Relaxed crystal structures

MnGe2Se4 (P21/m), relaxed in r2SCAN+rVV10:
{"group": "P2_1/m", "cell": {"a": 6.3, "b": 7.454, "c": 7.479, "beta": 85.58}, "sites": [["Mn", "2a", 0, 0, 0], ["Ge", "2e", 0.4105, 0.25, 0.1791], ["Ge", "2e", 0.5331, 0.25, 0.6076], ["Se", "2e", 0.7761, 0.25, 0.2], ["Se", "2e", 0.2703, 0.25, 0.8892], ["Se", "4f", 0.2154, -0.0018, 0.3085]]}

MnZrI6 (P-31c), relaxed in r2SCAN+rVV10:
{"group": "P-31c", "cell": {"a": 7.156, "c": 13.519}, "sites": [["Mn", "2a", 0, 0, 0.25], ["Zr", "2c", "1/3", "2/3", 0.25], ["I", "12i", 0.0124, 0.3359, 0.1269]]}

Ni2Te4Br (Cmcm), relaxed in r2SCAN+rVV10:
{"group": "Cmcm", "cell": {"a": 3.767, "b": 12.651, "c": 14.833}, "sites": [["Ni", "8f", 0, 0.2308, 0.3896], ["Te", "8f", 0, 0.8486, 0.4525], ["Te", "8f", 0, 0.6006, 0.3445], ["Br", "4c", 0, 0.3322, 0.25]]}
